Relaxed point defects in MgCdSn2P4 (I-4)

Each is one defect in a periodic cell, named by the atoms that it adds and removes. Nearby atoms may have rearranged, and its site needn't be the most stable one. Unless it was free, the lattice is the bulk crystal's, which may come from another functional.

Cd in place of one P atom (Cd7Mg6P23Sn12, charge -2, atomic moments summing to 0.4 μB), relaxed in r2SCAN:
48
Lattice="2.9591 -8.8772 -5.7689 2.9591 8.8772 -5.7689 8.8772 -2.9591 5.7689" pbc="T T T"
Cd 5.885 -3.067 -8.669
Sn 8.803 -0.085 -8.645
Cd 5.832 2.931 -8.542
P 4.314 -4.469 -7.166
P 7.314 -1.523 -7.237
P 4.323 1.366 -7.179
Sn 11.804 -0.05 -5.77
Sn 5.769 -5.935 -5.698
Mg 8.742 -2.941 -5.74
Sn 5.913 0.009 -5.726
Mg 3.038 2.944 -5.696
Sn 5.906 5.859 -5.721
P 10.391 -1.592 -4.373
P 4.346 -1.535 -4.394
P 4.36 -7.455 -4.26
P 13.295 -4.484 -4.338
P 7.245 -4.414 -4.319
Cd 7.701 1.473 -4.317
P 4.511 4.387 -4.279
Cd 8.853 -5.904 -2.961
Sn 11.834 -3.017 -2.917
Sn 5.811 -2.912 -2.893
Cd 2.971 0.006 -2.859
Sn 11.809 2.949 -2.856
Sn 5.971 2.887 -2.802
Cd 8.792 5.876 -2.844
Cd 9.188 -0.098 -2.741
P 7.433 -7.515 -1.536
P 7.358 -1.438 -1.483
P 10.366 -10.367 -1.421
P 4.474 -4.447 -1.375
P 10.291 -4.384 -1.45
P 1.486 -1.551 -1.407
P 10.456 1.539 -1.276
P 4.333 1.592 -1.341
P 7.307 4.464 -1.299
Mg 6.194 -5.85 -0.123
Mg 11.698 -5.924 -0.006
Sn 8.844 -2.883 0.004
Mg 5.848 0.04 -0.045
Sn 8.848 2.985 0.002
Mg 11.829 5.864 0.004
P 4.395 -1.469 1.412
P 10.328 -1.428 1.444
P 7.415 1.45 1.393
P 10.266 -7.421 1.451
P 7.459 -4.407 1.463
Sn 8.833 -0.013 2.882

Cd in place of one P atom (Cd7Mg6P23Sn12, charge -4, atomic moments summing to 0.5 μB), loosely relaxed in r2SCAN:
48
Lattice="2.9591 -8.8772 -5.7689 2.9591 8.8772 -5.7689 8.8772 -2.9591 5.7689" pbc="T T T"
Cd 5.837 -3.054 -8.662
Sn 8.919 -0.106 -8.674
Cd 5.92 2.91 -8.501
P 7.364 -1.534 -7.297
P 4.246 -4.442 -7.17
P 4.296 1.384 -7.233
Sn 5.829 -0.064 -5.837
Mg 3.011 8.789 -5.762
Sn 5.747 -5.872 -5.692
Mg 8.714 -2.929 -5.697
Sn 5.99 5.788 -5.706
Mg 3.058 2.822 -5.578
Mg 9.011 2.713 -5.469
P 4.278 -1.591 -4.523
P 10.439 -1.576 -4.412
P 4.418 -7.484 -4.256
P 13.264 -4.455 -4.328
P 7.18 -4.357 -4.29
P 4.491 4.414 -4.248
Cd 7.375 1.107 -4.006
Cd 8.779 -5.883 -2.939
Sn 11.762 -3.044 -2.886
Cd 3.001 0.008 -2.95
Cd 9.6 0.2 -2.867
Cd 8.92 5.783 -2.897
Sn 5.758 -2.771 -2.81
Sn 11.9 2.917 -2.766
Sn 5.935 2.98 -2.754
P 7.292 -0.792 -2.139
P 10.442 -10.395 -1.448
P 7.418 -7.511 -1.438
P 10.149 -4.301 -1.443
P 1.617 -1.561 -1.376
P 4.277 1.645 -1.358
P 7.335 4.513 -1.277
P 4.529 -4.638 -1.201
P 10.62 1.581 -1.062
Sn 8.451 -2.704 -0.151
Mg 5.899 0.051 -0.221
Mg 11.549 -5.887 -0.077
Sn 8.942 -8.955 -0.024
Sn 8.824 2.965 0.034
P 4.528 -1.494 1.361
P 10.249 -1.532 1.388
P 7.355 1.429 1.404
P 10.338 -7.463 1.483
P 7.576 -4.566 1.515
Sn 8.877 -0.038 2.821

Cd in place of one Sn atom (Cd7Mg6P24Sn11, charge -2), relaxed in r2SCAN:
48
Lattice="2.9591 -8.8772 -5.7689 2.9591 8.8772 -5.7689 8.8772 -2.9591 5.7689" pbc="T T T"
Mg 5.92 -0.006 -11.527
Cd 5.969 -3.011 -8.695
Sn 8.879 -0.035 -8.655
Cd 5.899 2.963 -8.605
P 4.434 -4.478 -7.178
P 7.436 -1.492 -7.197
P 4.422 1.419 -7.155
Sn 5.922 -5.987 -5.774
Mg 2.967 -2.955 -5.774
Mg 8.931 -2.986 -5.768
Sn 5.995 -0.004 -5.756
Mg 8.857 2.912 -5.782
Sn 5.843 5.911 -5.755
P 7.341 -4.421 -4.357
P 4.479 -1.488 -4.359
P 7.38 1.486 -4.38
P 4.463 4.408 -4.388
P 4.445 -7.422 -4.298
P 13.309 -4.429 -4.311
P 10.413 -1.494 -4.323
Cd 8.89 -5.919 -2.926
Sn 5.901 -2.963 -2.891
Sn 11.865 -2.96 -2.882
Cd 2.984 0.034 -2.861
Cd 8.843 0.022 -2.934
Cd 5.923 2.951 -2.884
Sn 11.809 2.964 -2.888
Cd 8.853 5.889 -2.831
P 7.404 -7.443 -1.45
P 1.444 -1.493 -1.462
P 10.4 -10.313 -1.431
P 4.446 -4.381 -1.404
P 10.372 -4.399 -1.432
P 7.368 -1.51 -1.429
P 4.439 1.503 -1.395
P 10.346 1.518 -1.442
P 7.394 4.407 -1.393
Sn 8.887 -8.884 -0.004
Sn 8.867 -2.948 -0.004
Mg 5.865 0.009 -0.006
Mg 11.841 0.049 -0.017
Sn 8.878 3.018 -0.019
P 10.321 -7.371 1.429
P 7.414 -4.456 1.402
P 4.399 -1.492 1.424
P 10.328 -1.449 1.406
P 7.454 1.459 1.395
Sn 8.894 0.019 2.875

Cd in place of one Sn atom (Cd7Mg6P24Sn11, charge -1, atomic moments summing to 0.5 μB), relaxed in r2SCAN:
48
Lattice="2.9591 -8.8772 -5.7689 2.9591 8.8772 -5.7689 8.8772 -2.9591 5.7689" pbc="T T T"
Mg 5.924 -0.004 -11.52
Cd 5.98 -3.029 -8.663
Sn 8.88 -0.029 -8.653
Cd 5.897 2.965 -8.62
P 4.439 -4.486 -7.177
P 7.445 -1.49 -7.193
P 4.421 1.424 -7.173
Sn 5.919 -5.985 -5.756
Mg 2.968 -2.955 -5.773
Mg 8.925 -2.994 -5.762
Sn 5.967 -0.013 -5.773
Sn 5.877 5.921 -5.776
P 7.347 -4.427 -4.354
P 4.476 -1.486 -4.358
P 7.365 1.515 -4.416
P 4.475 4.391 -4.424
P 4.446 -7.423 -4.296
P 13.322 -4.438 -4.303
P 10.4 -1.491 -4.324
Cd 8.888 -5.922 -2.918
Sn 5.91 -2.957 -2.9
Sn 11.855 -2.968 -2.873
Cd 2.974 0.022 -2.861
Cd 8.826 0.035 -2.915
Sn 11.813 2.966 -2.892
Cd 5.926 2.953 -2.83
Cd 8.87 5.901 -2.841
P 1.438 -1.497 -1.454
P 10.396 -10.316 -1.421
P 7.405 -7.448 -1.447
P 4.45 -4.382 -1.428
P 10.369 -4.405 -1.429
P 7.366 -1.503 -1.432
P 4.42 1.504 -1.405
P 10.339 1.528 -1.443
P 7.419 4.415 -1.399
Sn 8.887 -8.881 0.002
Mg 5.916 -5.936 -0.035
Sn 8.868 -2.948 -0.007
Mg 5.869 0.015 -0.008
Mg 11.822 0.012 -0.027
Sn 8.877 3.011 0.005
P 10.32 -7.369 1.426
P 7.418 -4.449 1.401
P 4.403 -1.485 1.424
P 10.318 -1.456 1.415
P 7.451 1.455 1.401
Sn 8.888 0.013 2.887

Sn in place of one Cd atom (Cd5Mg6P24Sn13, charge +2), relaxed in r2SCAN:
48
Lattice="2.9591 -8.8772 -5.7689 2.9591 8.8772 -5.7689 8.8772 -2.9591 5.7689" pbc="T T T"
Cd 5.906 -2.956 -8.655
Sn 8.909 -0.027 -8.598
P 4.404 -4.468 -7.208
P 7.413 -1.456 -7.188
P 4.44 1.461 -7.213
Sn 5.928 -5.859 -5.796
Mg 8.887 -2.973 -5.775
Mg 2.996 -2.936 -5.796
Sn 11.843 -0.072 -5.798
Mg 8.897 2.912 -5.752
Sn 5.977 0.001 -5.745
Sn 5.853 5.923 -5.733
P 13.288 -4.431 -4.361
P 4.464 -1.466 -4.362
P 4.463 -7.399 -4.325
P 7.375 -4.428 -4.336
P 10.375 -1.49 -4.343
P 7.361 1.516 -4.317
P 4.454 4.404 -4.326
Sn 2.966 -5.92 -2.881
Cd 8.921 -5.917 -2.891
Sn 11.824 -2.981 -2.947
Sn 5.93 -2.936 -2.945
Cd 2.955 0.02 -2.889
Cd 8.847 -0.014 -2.867
Sn 5.9 2.96 -2.858
Cd 8.876 5.891 -2.901
Sn 11.81 2.968 -2.841
P 10.393 -10.342 -1.462
P 7.425 -7.429 -1.414
P 4.438 -4.416 -1.436
P 10.398 -4.382 -1.42
P 1.471 -1.507 -1.428
P 7.341 -1.536 -1.409
P 4.429 1.512 -1.404
P 10.358 1.502 -1.426
P 7.382 4.402 -1.428
Sn 8.882 -2.954 -0.009
Mg 5.903 0.008 0.003
Mg 11.814 0.03 0.01
Sn 8.865 2.954 -0.008
Mg 11.805 5.902 -0.022
P 10.351 -7.402 1.437
P 7.454 -4.479 1.399
P 4.389 -1.464 1.413
P 10.33 -1.468 1.407
P 7.433 1.454 1.411
Sn 8.885 -0.002 2.853

Sn in place of one Mg atom (Cd16Mg15P64Sn33, charge +2), relaxed in r2SCAN:
128
Lattice="0 -11.8363 -11.5378 -11.8363 0 -11.5378 11.8363 0 -11.5378" pbc="T T T"
P -1.491 -10.38 -30.233
Mg -2.967 -8.861 -28.816
Mg 2.955 -8.878 -28.825
P -4.47 -10.347 -27.413
P 1.445 -10.339 -27.407
P -1.433 -7.413 -27.408
Sn 5.909 -8.889 -25.954
Cd 2.951 -5.933 -25.966
Sn 0.001 -8.881 -25.948
P -7.359 -10.331 -24.504
P -1.457 -10.325 -24.498
P 4.456 -10.324 -24.495
P -4.464 -7.43 -24.485
P 1.466 -7.439 -24.498
P -1.445 -4.42 -24.506
Mg -5.894 -11.832 -23.068
Sn -2.954 -8.882 -23.081
Sn 2.956 -8.883 -23.071
Mg 0.008 -5.942 -23.073
Sn 8.854 -8.859 -23.011
Mg -5.918 -5.921 -23.049
Sn 2.983 -2.983 -23.01
P 1.518 -10.381 -21.65
P -1.515 -7.383 -21.655
P 4.405 -7.376 -21.662
P -10.335 -10.364 -21.62
P -4.395 -10.372 -21.65
P 7.419 -10.388 -21.643
P -7.458 -7.412 -21.642
P 1.517 -4.479 -21.643
P -4.374 -4.432 -21.643
P -1.5 -1.476 -21.621
Cd -5.908 -8.888 -20.196
Cd 0.002 -8.883 -20.206
Cd 5.903 -8.864 -20.187
Sn -2.947 -5.928 -20.194
Sn 2.976 -5.935 -20.173
Sn 8.862 -5.906 -20.174
Cd 5.933 -2.976 -20.185
Sn 8.867 -11.779 -20.146
Cd 11.784 -8.832 -20.147
Cd 0.052 -3.008 -20.146
Sn 2.971 -0.061 -20.145
P -7.434 -10.388 -18.735
P -1.501 -10.39 -18.741
P 4.424 -10.401 -18.738
P -10.328 -7.364 -18.725
P -4.419 -7.362 -18.738
P 1.496 -7.372 -18.734
P 7.416 -7.368 -18.726
P -7.413 -4.48 -18.739
P -1.508 -4.477 -18.722
P 4.419 -4.472 -18.724
P -4.403 -1.452 -18.739
P 1.49 -1.459 -18.695
Sn 5.923 -11.831 -17.31
Mg -2.96 -8.881 -17.319
Mg 2.976 -8.874 -17.322
Sn -5.917 -5.922 -17.31
Sn 0.009 -5.924 -17.306
Sn 5.918 -5.922 -17.305
Sn 11.829 -5.917 -17.307
Mg -2.957 -2.961 -17.288
Mg 2.966 -2.978 -17.277
Mg 8.861 -2.966 -17.321
Sn -0.001 -0.002 -17.269
Sn 5.915 -0.01 -17.308
P 1.454 -10.354 -15.911
P -4.479 -10.329 -15.889
P -7.355 -7.418 -15.878
P -1.447 -7.433 -15.875
P 4.474 -7.42 -15.881
P -10.386 -4.41 -15.877
P -4.479 -4.425 -15.879
P 1.435 -4.429 -15.87
P 7.364 -4.424 -15.882
P -7.354 -1.515 -15.891
P -1.445 -1.504 -15.869
P 4.473 -1.496 -15.873
Cd 3.009 -11.794 -14.474
Sn 0.057 -8.87 -14.463
Sn 11.784 -2.973 -14.463
Cd 8.831 -0.052 -14.474
Sn 5.933 -8.866 -14.43
Cd -2.949 -5.91 -14.429
Cd 2.975 -5.909 -14.431
Cd 8.863 -5.935 -14.432
Sn -5.906 -2.954 -14.417
Sn 0.001 -2.961 -14.411
Sn 5.908 -2.977 -14.43
Cd -2.955 -0.002 -14.415
Cd 2.956 -0.004 -14.416
P -1.481 -10.332 -12.986
P -4.432 -7.455 -12.972
P 1.447 -7.423 -12.966
P -7.405 -4.386 -12.974
P -1.466 -4.402 -12.962
P -10.354 -1.508 -12.985
P -4.456 -1.517 -12.956
P 1.457 -1.516 -12.959
P 7.361 -1.511 -12.965
P 4.465 -4.412 -12.948
Sn 2.976 -8.864 -11.601
Mg -5.919 -5.919 -11.551
Sn 8.863 -2.98 -11.602
Mg -0.008 -5.899 -11.537
Sn -2.956 -2.959 -11.533
Sn 2.956 -2.961 -11.544
Mg 0 -0.002 -11.533
Mg 5.894 -0.009 -11.533
P -1.516 -7.361 -10.106
P -4.405 -4.465 -10.123
P 1.518 -4.461 -10.118
P -7.419 -1.453 -10.105
P -1.516 -1.462 -10.113
P 4.397 -1.471 -10.114
Sn 2.952 -5.915 -8.656
Cd 0 -2.961 -8.67
Cd 5.911 -2.956 -8.661
Sn -2.957 -0.002 -8.66
Sn 2.961 -0.004 -8.66
P -1.495 -4.468 -7.195
P 1.503 -1.453 -7.206
P -4.423 -1.439 -7.201
Mg 2.962 -2.961 -5.783
Sn 0.002 -0.003 -5.81
P -1.45 -1.489 -4.372
Sn 0 -0.001 -0.003

Mg in place of one Sn atom (Cd16Mg17P64Sn31, charge -2), relaxed in r2SCAN:
128
Lattice="0 -11.8363 -11.5378 -11.8363 0 -11.5378 11.8363 0 -11.5378" pbc="T T T"
Sn -2.938 -11.833 -31.714
Cd -0.001 -8.88 -31.703
P -1.493 -10.405 -30.248
Sn -5.91 -11.827 -28.834
Sn 0.067 -11.814 -28.819
Mg 2.917 -8.93 -28.818
Mg -2.922 -8.828 -28.821
P -4.456 -10.337 -27.423
P 1.417 -10.328 -27.415
P -1.416 -7.438 -27.419
Cd 2.924 -11.787 -26.008
Sn -5.895 -8.874 -25.957
Sn 5.893 -8.885 -25.957
Cd -2.919 -5.985 -26.004
Sn 0.007 -2.987 -25.954
Cd -2.91 -11.808 -25.928
Mg 0 -8.883 -25.947
Cd 2.909 -5.95 -25.919
P -7.375 -10.322 -24.504
P -1.458 -10.314 -24.504
P 4.449 -10.315 -24.483
P -4.451 -7.447 -24.48
P 1.454 -7.45 -24.503
P -1.453 -4.433 -24.496
Mg -0.057 -11.802 -23.091
Mg 5.906 -11.834 -23.076
Sn -2.937 -8.955 -23.101
Sn -8.873 -8.885 -23.068
Sn 8.87 -8.874 -23.068
Sn 2.935 -8.81 -23.102
Mg 0.055 -5.96 -23.088
Mg -5.908 -5.928 -23.074
Mg 5.908 -5.92 -23.074
Sn -2.947 -2.977 -23.092
Sn 2.96 -2.969 -23.073
Mg 0.001 -0.007 -23.064
P 1.525 -10.371 -21.672
P -1.527 -7.393 -21.672
P -1.522 -1.472 -21.653
P -10.32 -10.379 -21.642
P -4.427 -10.377 -21.625
P 7.438 -10.391 -21.647
P -7.439 -7.373 -21.645
P 4.427 -7.386 -21.629
P -4.394 -4.461 -21.647
P 1.52 -4.458 -21.638
Sn 2.949 -11.818 -20.204
Cd -5.926 -8.879 -20.187
Cd 0 -8.882 -20.222
Cd 5.925 -8.884 -20.19
Sn -8.898 -5.928 -20.176
Sn -2.949 -5.945 -20.202
Sn 2.976 -5.921 -20.193
Cd -0.002 -2.968 -20.198
Sn 2.959 -0.015 -20.179
P -7.419 -10.393 -18.732
P -1.503 -10.394 -18.734
P 4.42 -10.397 -18.728
P -10.345 -7.354 -18.711
P -4.425 -7.362 -18.726
P 1.5 -7.366 -18.737
P 7.416 -7.366 -18.737
P -7.417 -4.481 -18.731
P -1.511 -4.48 -18.733
P 4.419 -4.472 -18.717
P 1.495 -1.47 -18.747
P -4.423 -1.442 -18.733
Mg -2.967 -8.884 -17.305
Mg 2.962 -8.876 -17.306
Sn -5.931 -5.933 -17.293
Sn 0.006 -5.915 -17.314
Sn 5.93 -5.919 -17.304
Sn 11.769 -5.946 -17.281
Mg -8.886 -2.971 -17.299
Mg -2.955 -2.952 -17.3
Mg 2.959 -2.951 -17.297
Mg 8.877 -2.973 -17.295
Sn 5.907 -0.006 -17.305
P -4.483 -10.341 -15.878
P 1.439 -10.343 -15.885
P -7.383 -7.422 -15.881
P -1.44 -7.419 -15.885
P 4.48 -7.421 -15.881
P -10.403 -4.431 -15.896
P -4.482 -4.417 -15.886
P 1.439 -4.419 -15.874
P 7.369 -4.435 -15.864
P -7.357 -1.506 -15.885
P -1.434 -1.495 -15.898
P 4.473 -1.496 -15.865
Sn 0 -8.88 -14.419
Cd -2.964 -5.916 -14.427
Cd 2.966 -5.918 -14.425
Sn -5.918 -2.96 -14.41
Sn 5.921 -2.965 -14.433
Sn -0.006 -2.938 -14.419
Cd -8.875 -0.009 -14.425
Cd 8.87 -0.007 -14.424
P -1.462 -10.323 -12.956
P -4.464 -7.437 -12.965
P 1.459 -7.436 -12.955
P -7.383 -4.405 -12.972
P -1.461 -4.402 -12.962
P 4.466 -4.404 -12.956
P -10.379 -1.52 -12.958
P -4.455 -1.514 -12.973
P 1.452 -1.494 -12.958
P 7.372 -1.523 -12.955
Sn 2.948 -2.951 -11.556
Mg -0.005 -5.914 -11.528
Sn -2.963 -2.953 -11.538
Mg -5.911 -0.002 -11.535
P -1.516 -7.38 -10.106
P -4.405 -4.461 -10.12
P 1.522 -4.455 -10.116
P -7.432 -1.462 -10.118
P -1.52 -1.468 -10.103
P 4.393 -1.466 -10.111
Cd -5.918 -2.963 -8.655
Cd 0.001 -2.958 -8.662
Cd 5.917 -2.963 -8.659
Sn -2.973 -0.005 -8.654
Sn -2.959 -5.908 -8.644
P -1.497 -4.453 -7.209
P -4.418 -1.453 -7.18
P 1.508 -1.444 -7.197
Sn -0.007 -0.01 -5.776
P -1.438 -1.506 -4.333
